Relaxed structures: amorphous Ge6Sb6Se88

A learned potential made each cell by melting and quenching, and DFT then relaxed it at 0 K.

A cell of the glass, with its volume free (Ge6Sb6Se88), relaxed in r2SCAN+rVV10:
100
Lattice="14.5648 0 0 0 14.5648 0 0 0 14.5648" pbc="T T T"
Se 11.546 6.064 0.017
Se 13.038 13.881 0.249
Se 1.696 10.044 0.461
Se 2.947 1.342 0.564
Se 3.132 8.092 0.583
Se 7.697 6.204 0.717
Se 5.421 5.575 0.819
Se 1.842 6.204 0.989
Se 6.021 2.507 1.593
Se 3.139 11.546 1.56
Se 9.666 3.616 1.885
Se 6.455 0.196 1.968
Ge 11.262 1.861 1.955
Se 9.633 10.874 1.954
Se 10.185 14.307 1.963
Se 7.51 9.89 2.102
Se 11.236 5.324 2.262
Se 1.871 0.87 2.591
Se 7.96 7.605 2.567
Se 13.309 8.159 2.838
Se 0.601 2.782 3.172
Se 8.307 0.221 3.38
Sb 4.58 5.348 3.356
Se 2.107 12.178 3.556
Se 13.008 2.029 3.656
Se 11.261 8.341 4.023
Se 5.248 7.734 4.112
Se 10.639 10.614 4.073
Se 13.345 12.885 4.218
Se 0.435 7.598 4.339
Se 6.411 4.131 4.786
Se 2.855 10.247 4.827
Se 14.182 5.472 5.092
Se 11.325 13.687 5.172
Se 6 0.611 5.332
Se 7.397 11.712 5.305
Se 5.404 12.887 5.527
Se 10.578 2.415 5.625
Se 3.455 7.283 5.644
Se 3.041 3.222 5.706
Se 0.171 13.997 5.767
Se 9.67 4.572 5.94
Se 8.635 7.558 6.555
Ge 4.997 4.104 6.77
Se 14.296 10.214 6.798
Se 2.069 10.588 6.967
Se 9.476 0.857 7.078
Se 7.197 1.462 7.222
Se 0.645 5.657 7.221
Sb 6.583 8.948 7.344
Se 11.491 12.638 7.335
Ge 13.877 12.469 7.387
Se 1.542 3.497 7.471
Se 4.582 6.358 7.502
Sb 10.538 9.047 7.531
Se 7.988 11.181 7.544
Se 3.299 14.49 7.795
Ge 10.889 5.082 7.94
Se 12.413 3.217 8.007
Se 12.188 7.057 8.039
Se 5.547 3.264 8.818
Se 1.389 0.336 9.071
Se 4.96 14.14 9.405
Se 9.027 5.233 9.457
Se 0.418 12.766 9.489
Se 4.955 11.797 9.602
Se 2.315 7.366 9.738
Se 13.838 3.918 9.788
Se 8.71 13.571 9.814
Se 6.899 8.77 9.953
Se 9.985 9.541 10.128
Se 11.989 10.895 10.132
Se 0.695 8.924 10.258
Se 10.634 0.061 10.674
Se 5.875 6.764 10.689
Se 13.728 1.767 10.877
Sb 8.491 2.42 11.314
Se 13.526 7.729 11.295
Se 3.417 11.311 11.314
Se 10.047 5.718 11.506
Se 3.852 7.343 11.642
Sb 7.785 11.803 11.587
Ge 11.421 12.612 11.702
Se 10.728 3.536 12.111
Se 2.29 4.043 12.196
Se 6.87 4.143 12.462
Ge 0.68 2.325 12.626
Se 13.581 13.092 12.697
Se 4.915 10.863 13.096
Se 1.794 0.354 13.308
Se 9.794 11.976 13.254
Se 6.107 12.895 13.282
Se 8.111 0.821 13.376
Se 1.002 5.635 13.372
Sb 5.85 2.043 13.566
Se 13.975 8.313 13.56
Se 12.27 1.556 14.236
Se 10.449 8.033 14.186
Se 12.254 9.69 14.213
Se 13.904 3.396 14.313

A cell of the glass, with its volume free (Ge6Sb6Se88), relaxed in r2SCAN+rVV10:
100
Lattice="14.6365 0 0 0 14.6365 0 0 0 14.6365" pbc="T T T"
Se 1.327 6.616 0.131
Se 2.723 11.414 0.301
Se 5.705 14.118 0.28
Se 12.632 13.919 0.392
Se 4.738 7.126 0.579
Se 11.016 8.067 0.602
Se 3.447 0.34 0.914
Se 13.306 1.392 1.174
Se 5.509 5.03 1.221
Se 7.597 10.623 1.168
Ge 11.004 5.814 1.435
Se 9.36 0.73 1.606
Se 13.52 10.432 1.66
Se 7.754 2.279 1.981
Se 13.201 5.049 1.992
Se 5.591 11.386 2.131
Se 3.306 4.114 2.174
Ge 1.966 11.39 2.633
Se 10.46 9.05 2.696
Se 14.432 12.331 2.795
Se 5.95 0.991 3.023
Se 8.554 7.698 2.983
Se 1.883 9.03 3.111
Se 14.147 8.828 3.224
Se 5.114 9.427 3.42
Se 9.755 5.725 3.474
Se 12.587 0.941 3.629
Se 4.635 2.701 3.778
Se 2.679 5.38 3.923
Se 8.71 11.83 4.162
Se 3.255 12.754 4.16
Se 12.74 4.568 4.287
Se 1.826 14.613 4.333
Se 13.944 2.595 4.548
Se 9.646 1.69 5.163
Se 5.85 6.053 5.222
Se 12.698 11.542 5.294
Se 9.405 10.034 5.534
Se 7.604 2.748 5.623
Se 5.382 9.934 5.717
Se 7.666 13.215 5.717
Sb 12.865 13.928 6.319
Se 3.139 10.023 6.423
Se 0.832 14.384 6.443
Se 2.399 7.788 6.525
Se 7.242 7.179 6.628
Se 9.433 14.47 6.592
Se 4.932 4.27 6.704
Se 9.346 5.993 6.911
Se 10.979 11.042 6.914
Ge 8.286 3.93 7.56
Se 13.763 8.926 7.935
Se 11.892 3.624 7.954
Se 0.594 5.25 8.022
Sb 0.366 11.233 8.064
Se 2.903 2.156 8.575
Se 6.232 4.548 8.632
Se 13.167 12.909 8.75
Se 13.36 2.073 8.806
Se 9.877 2.678 8.852
Sb 1.705 7.446 9.025
Se 4.804 9.381 9.226
Se 11.681 6.732 9.437
Ge 2.06 4.171 9.542
Se 7.072 0.34 9.554
Se 4.564 11.66 9.625
Se 12.101 8.993 9.709
Sb 8.182 7.858 9.936
Se 3.656 5.819 10.006
Se 8.592 11.524 10.199
Se 8.988 13.819 10.284
Se 1.036 10.53 10.503
Se 3.119 0.964 10.586
Se 8.411 5.365 10.814
Se 13.447 5.788 10.751
Se 5.917 8.405 11.119
Se 2.796 11.888 11.229
Sb 13.625 2.655 11.41
Se 14.32 0.149 11.641
Ge 6.321 0.835 11.786
Se 1.258 3.839 11.778
Se 4.529 2.369 11.867
Se 9.776 8.566 11.865
Ge 8.676 10.587 12.433
Se 6.856 5.167 12.538
Se 12.018 11.833 12.49
Sb 11.857 14.539 12.601
Se 5.609 13.387 12.722
Se 8.145 1.888 12.932
Se 12.84 6.439 12.963
Se 3.308 6.612 13.428
Se 14.509 7.968 13.566
Se 6.743 9.915 13.673
Se 2.061 0.223 13.778
Se 12.457 2.633 13.87
Se 1.047 12.595 13.905
Se 8.993 14.58 13.919
Se 10.214 11.525 13.997
Se 9.907 4.55 14.348
Se 7.993 6.03 14.42

A cell of the glass, with its volume free (Ge6Sb6Se88), relaxed in r2SCAN+rVV10:
100
Lattice="14.4034 0 0 0 14.4034 0 0 0 14.4034" pbc="T T T"
Se 9.972 12.945 0.338
Se 0.35 0.317 0.409
Se 14.047 7.349 0.51
Se 4.468 5.123 0.633
Se 14.278 12.315 0.661
Se 4.203 2.174 0.784
Se 3.757 14.223 0.819
Se 5.977 13.368 1.083
Se 8.78 1.901 1.326
Se 10.505 0.389 1.73
Se 11.857 4.509 1.734
Ge 5.291 11.097 1.767
Se 10.864 7.884 2.206
Se 8.823 11.031 2.176
Se 12.596 11.915 2.161
Se 1.17 3.895 2.329
Se 13.239 8.036 2.574
Se 3.213 6.706 2.677
Se 3.23 11.448 2.828
Ge 3.142 2.667 2.888
Se 5.247 7.808 2.884
Se 6.648 3.756 3.314
Se 7.521 1.531 3.351
Se 11.985 2.966 3.54
Se 6.88 10.553 3.463
Se 10.125 9.555 3.626
Se 0.328 0.468 3.878
Ge 14.315 2.818 4.034
Se 2.619 0.818 4.32
Se 1.798 8.067 4.265
Se 13.709 11.385 4.263
Se 9.255 5.372 4.431
Se 4.697 3.533 4.532
Sb 3.67 9.739 4.755
Se 11.466 5.73 5.034
Se 6.015 6.868 5.05
Se 11.365 14.187 5.2
Se 5.657 12.916 5.447
Se 11.94 11.992 5.695
Se 8.022 12.461 5.91
Se 11.163 7.905 5.97
Se 0.895 3.517 6.14
Se 1.954 11.267 6.137
Se 6.943 8.6 6.328
Se 0.054 5.667 6.505
Se 12.486 1.401 6.573
Se 8.427 5.07 6.644
Se 7.047 1.266 7.108
Se 10.682 2.683 7.321
Se 5.122 14.254 7.261
Se 3.434 7.102 7.496
Sb 9.057 7.444 7.503
Se 14.37 8.949 7.685
Se 8.383 13.857 7.75
Se 3.402 11.082 7.986
Se 0.084 13.161 8.035
Se 12.823 5.41 8.259
Se 9.92 10.693 8.284
Se 5.391 6.796 8.737
Se 2.468 2.092 8.786
Sb 2.234 8.757 9.182
Ge 13.555 7.424 9.298
Se 5.926 3.26 9.459
Se 1.705 4.176 9.509
Se 7.757 10.546 9.512
Sb 2.144 12.856 9.578
Se 10.775 2.465 9.718
Se 12.992 13.423 9.839
Se 11.499 10.432 9.968
Se 9.886 4.728 10.138
Se 4.354 1.7 10.198
Se 4.945 5.223 10.457
Se 11.632 8.159 10.538
Se 8.005 7.048 10.709
Se 1.019 7.09 10.754
Se 4.433 9.021 10.787
Se 13.721 0.946 10.986
Se 1.098 10.921 11
Se 8.435 1.12 11.099
Se 9.613 13.49 11.127
Se 8.317 9.336 11.386
Se 0.353 3.909 11.451
Se 4.152 12.637 12.098
Ge 3.185 10.439 12.196
Se 6.501 0.676 12.52
Ge 9.556 4.49 12.525
Se 0.994 0.209 12.552
Se 11.25 13.451 12.805
Sb 6.507 6.547 12.886
Sb 6.571 12.475 12.93
Se 10.739 2.501 13.133
Se 1.915 3.35 13.082
Se 7.341 4.126 13.227
Se 2.779 5.59 13.484
Se 10.448 6.438 13.59
Se 0.073 9.328 13.746
Se 12.631 3.485 14.199
Se 2.458 9.495 14.227
Se 8.507 7.641 14.277
Se 5.524 9.754 14.288

A cell of the glass, with its volume free (Ge6Sb6Se88), relaxed in r2SCAN+rVV10:
100
Lattice="14.6249 0 0 0 14.6249 0 0 0 14.6249" pbc="T T T"
Se 13.35 6.219 0.027
Se 0.115 9.847 0.057
Ge 13.647 13.411 0.376
Se 8.829 4.048 0.513
Se 2.261 5.797 0.465
Se 8.203 10.723 0.503
Se 8.513 0.206 0.714
Sb 9.471 8.38 0.691
Se 4.503 6.235 1.137
Se 14.044 2.299 1.151
Se 10.961 3.482 1.433
Se 14.544 11.603 1.618
Se 11.806 5.619 1.73
Se 5.056 0.826 1.919
Se 7.401 7.476 2.004
Se 13.072 0.399 2.076
Se 7.233 1.439 2.276
Se 1.246 5.009 2.421
Se 1.315 2.668 2.578
Se 4.681 11.025 2.713
Sb 7.485 10.356 3.372
Se 10.261 10.508 3.401
Sb 8.505 5.643 3.513
Sb 4.738 13.357 3.505
Se 2.226 14.06 3.461
Se 7.863 13.021 3.614
Se 1.218 8.338 3.699
Se 10.95 8.307 3.869
Se 6.1 5.334 4.474
Se 10.263 1.54 4.618
Se 3.114 7.203 4.56
Se 1.24 12.333 4.709
Se 6.065 3.041 4.898
Se 9.399 7.322 5.341
Se 12.198 13.137 5.256
Se 0.025 9.324 5.454
Se 4.435 8.848 5.593
Se 2.775 3.732 5.675
Se 0.64 4.68 5.885
Ge 7.185 12.652 5.865
Se 9.544 3.387 5.96
Se 5.151 13.865 6.029
Se 7.206 10.398 6.246
Se 2.332 1.523 6.349
Se 13.021 7.874 6.309
Sb 11.114 0.304 6.682
Se 7.438 2.804 6.826
Se 0.802 13.283 6.785
Se 12.608 11.719 7.129
Se 10.488 10.669 7.242
Se 1.41 6.26 7.505
Se 8.61 13.88 7.495
Se 6.21 6.231 7.835
Se 3.57 9.129 7.783
Se 14.05 7.076 8.338
Se 2.434 12.294 8.252
Se 9.906 5.494 8.435
Se 2.079 1.631 8.686
Se 9.377 12.027 8.787
Se 14.39 1.31 9.04
Se 9.102 7.616 9.042
Ge 5.134 7.906 9.105
Se 13.515 3.453 9.248
Se 5.527 0.775 9.328
Se 9.145 2.146 9.445
Se 5.95 4.612 9.517
Se 11.164 8.575 9.89
Se 5.288 11.313 9.978
Se 6.727 9.418 10.145
Se 1.398 12.681 10.266
Se 14.435 10.903 10.369
Sb 8.679 4.513 10.548
Se 12.362 11.993 10.538
Ge 7.46 1.084 10.673
Se 3.892 6.734 10.764
Se 2.269 8.485 10.963
Se 12.181 6.855 11.077
Se 4.319 14.561 11.169
Se 13.889 3.905 11.548
Se 8.133 13.587 11.537
Se 1.49 4.714 11.6
Ge 5.86 12.816 11.726
Se 3.062 2.985 11.776
Se 11.014 3.998 12.127
Se 6.837 2.485 12.506
Se 3.141 10.084 12.464
Se 11.487 11.299 12.606
Se 10.807 1.732 12.683
Se 6.514 7.063 12.731
Se 8.851 7.316 13.019
Se 0.243 14.247 13.138
Se 12.357 7.832 13.297
Ge 8.788 2.042 13.848
Se 2.415 0.022 13.986
Se 2.742 2.344 14.048
Se 5.729 5.225 14.025
Se 6.151 10.153 13.988
Se 5.266 12.319 13.982
Se 11.44 13.117 14.095
Se 2.39 9.345 14.564

A cell of the glass, with its volume free (Ge6Sb6Se88), relaxed in r2SCAN+rVV10:
100
Lattice="14.5402 0 0 0 14.5402 0 0 0 14.5402" pbc="T T T"
Se 1.702 2.607 0.067
Ge 10.002 4.808 0.186
Se 2.533 5.562 0.604
Ge 0.412 13.556 0.624
Se 5.264 11.657 0.893
Se 4.876 6.02 1.004
Se 2.308 8.932 1.072
Se 12.727 2.926 1.166
Se 7.579 7.704 1.318
Se 12.683 13.969 1.271
Se 7.496 12.178 1.518
Se 7.024 0.91 1.813
Se 12.309 11.753 1.995
Ge 11.442 6.713 2.225
Se 7.221 3.215 2.394
Se 1.747 12.968 2.513
Se 9.776 5.037 2.567
Se 5.264 4.492 2.755
Se 3.223 9.725 3.122
Se 3.393 1.721 3.187
Se 7.083 9.035 3.257
Se 13.515 6.333 3.363
Se 10.843 8.692 3.427
Se 9.921 0.739 3.468
Se 1.437 0.488 3.612
Se 5.459 12.982 4.119
Se 2.402 5.354 4.27
Se 11.921 1.713 4.519
Se 9.958 13.204 4.512
Se 1.513 9.083 4.581
Se 7.221 7.183 4.791
Se 6.672 0.26 5.03
Ge 12.144 7.463 4.991
Se 13.129 14.339 5.042
Se 0.547 4.104 5.099
Sb 4.3 1.197 5.599
Se 2.54 7.248 5.64
Se 12.505 10.93 5.554
Se 7.495 3.391 5.715
Se 5.55 11.302 5.781
Se 5.178 3.659 6.009
Se 10.721 5.888 6.075
Se 13.24 8.934 6.539
Se 1.481 2.461 6.55
Se 5.898 7.707 6.652
Se 9.696 13.719 6.78
Sb 12.571 4.257 6.93
Se 9.188 9.786 6.97
Sb 12.161 14.41 7.438
Se 2.302 12.146 7.486
Se 4.634 12.32 7.663
Se 8.328 3.875 7.844
Se 14.173 6.076 7.949
Se 13.301 12.062 7.943
Se 2.001 9.886 8.056
Ge 7.527 8.587 8.201
Se 2.267 3.467 8.594
Sb 10.761 10.14 8.955
Se 8.56 1.843 9.063
Se 11.284 3.511 9.138
Se 8.817 6.792 9.217
Se 12.602 6.824 9.544
Se 3.858 7.241 9.476
Se 6.361 1.248 9.682
Se 3.316 0.626 9.754
Se 6.504 9.731 9.961
Se 1.383 2.105 10.228
Sb 3.306 9.637 10.324
Se 13.909 12.447 10.375
Se 9.678 13.744 10.427
Se 9.151 11.478 10.544
Se 13.061 3.383 10.626
Se 9.816 8.319 10.664
Se 3.31 13.113 10.888
Se 4.566 4.44 10.997
Se 0.825 8.861 10.956
Se 13.109 14.524 10.999
Sb 5.877 6.791 11.055
Ge 6.264 2.895 11.426
Se 8.516 3.771 11.548
Se 13.151 5.641 11.472
Se 5.244 13.167 12.21
Se 11.16 14.124 12.238
Se 2.067 5.83 12.855
Se 0.717 7.835 13.04
Se 4.742 8.025 13.131
Se 8.042 5.203 13.417
Se 5.549 2.14 13.53
Se 1.223 0.58 13.551
Se 0.421 11.682 13.675
Se 6.787 8.861 13.966
Se 8.679 12.086 14.019
Se 7.582 1.058 14.081
Se 10.948 2.668 14.218
Se 9.854 10.042 14.248
Se 2.531 10.772 14.178
Se 14.332 4.005 14.321
Se 11.551 6.646 14.412
Se 4.542 13.626 14.415
Se 12.104 10.646 14.455

A cell of the glass, with its volume free (Ge6Sb6Se88), relaxed in r2SCAN+rVV10:
100
Lattice="14.5783 0 0 0 14.5783 0 0 0 14.5783" pbc="T T T"
Se 8.993 1.658 0.725
Se 7.534 11.953 0.749
Se 4.114 11.919 0.778
Se 4.496 5.177 1
Se 13.286 10.509 0.962
Se 10.387 4.964 1.137
Se 2.133 1.921 1.258
Sb 11.873 7.17 1.28
Se 9.909 8.926 1.441
Se 6.33 3.838 1.571
Se 1.093 8.86 1.957
Se 5.043 7.148 2.2
Se 9.083 12.731 2.331
Se 5.756 0.326 2.45
Ge 8.131 0.332 2.525
Se 1.542 3.359 2.983
Se 0.791 6.779 2.999
Se 12.344 10.937 3.093
Se 3.686 11.752 3.077
Se 12.305 2.991 3.576
Se 5.038 9.924 3.791
Se 14.182 12.223 3.818
Se 6.101 3.681 3.917
Se 3.592 6.436 4.017
Se 14.404 2.084 4.075
Se 11.659 6.861 4.318
Se 8.385 6.66 4.425
Se 8.29 4.292 4.465
Se 5.802 13.736 4.498
Se 8.956 1.056 4.664
Se 1.451 10.096 4.817
Ge 13.879 7.078 4.92
Se 1.856 14.14 4.851
Se 7.765 10.373 5.196
Se 11.639 4.152 5.531
Sb 3.522 8.514 5.536
Se 10.405 12.436 5.651
Sb 13.717 14.11 5.72
Se 6.859 0.784 5.827
Se 9.972 10.081 5.917
Se 14.324 9.129 6.098
Se 0.118 5.243 6.218
Se 2.333 5.969 6.606
Se 8.446 7.323 6.688
Se 6.861 11.796 6.871
Se 11.384 2.21 7.09
Se 3.417 2.57 7.059
Ge 2.342 13.784 7.088
Se 12.061 12.705 7.263
Se 4.251 0.449 7.807
Se 2.745 11.492 7.779
Se 10.162 6.189 7.896
Se 8.171 3.297 7.954
Se 6.235 4.758 8.028
Se 12.091 7.496 7.995
Sb 5.577 9.977 8.165
Se 0.314 14.322 8.184
Se 12.953 2.697 8.746
Se 8.009 14.439 8.801
Se 4.392 3.676 8.888
Se 7.867 9.424 9.223
Se 1.486 7.976 9.512
Se 13.349 10.507 9.489
Se 4.321 11.875 9.525
Se 11.511 9.131 9.699
Se 7.975 2.013 9.91
Se 0.254 6.026 10.019
Se 11.983 4.35 10.13
Se 11.416 14.435 10.093
Se 1.325 2.398 10.323
Se 9.39 13.237 10.25
Se 7.26 7.441 10.363
Sb 2.341 0.067 10.787
Se 0.488 9.643 10.848
Se 3.992 9.088 11.135
Se 8.815 4.887 11.499
Se 0.329 13.436 12.037
Se 11.603 0.76 12.243
Sb 10.827 3.247 12.19
Se 9.138 10.233 12.204
Se 0.499 5.487 12.287
Se 3.812 7.004 12.273
Ge 1.684 3.4 12.431
Ge 7.391 8.653 12.412
Se 5.559 10.186 12.524
Se 4.051 3.089 12.751
Se 3.826 0.757 12.902
Se 7.026 5.219 12.939
Se 11.843 7.584 13.171
Se 8.14 13.14 13.363
Se 7.389 0.754 13.789
Ge 10.681 9.496 13.826
Se 11.911 11.541 13.948
Se 0.502 2.231 14.172
Se 7.735 7.088 14.204
Se 3.014 7.749 14.297
Se 2.135 11.226 14.319
Se 0.932 13.286 14.264
Se 12.012 3.877 14.447
Se 0.586 8.021 14.356
